Relaxed crystal structures

RhVO4 (P2/c), relaxed in r2SCAN:
{"group": "P2/c", "cell": {"a": 4.494, "b": 3.045, "c": 8.97, "beta": 92.85}, "sites": [["Rh", "2a", 0, 0, 0], ["V", "2f", 0.5, 0.3846, 0.25], ["O", "4g", 0.2083, 0.5033, 0.105], ["O", "4g", 0.3068, 0.0006, 0.8476]]}
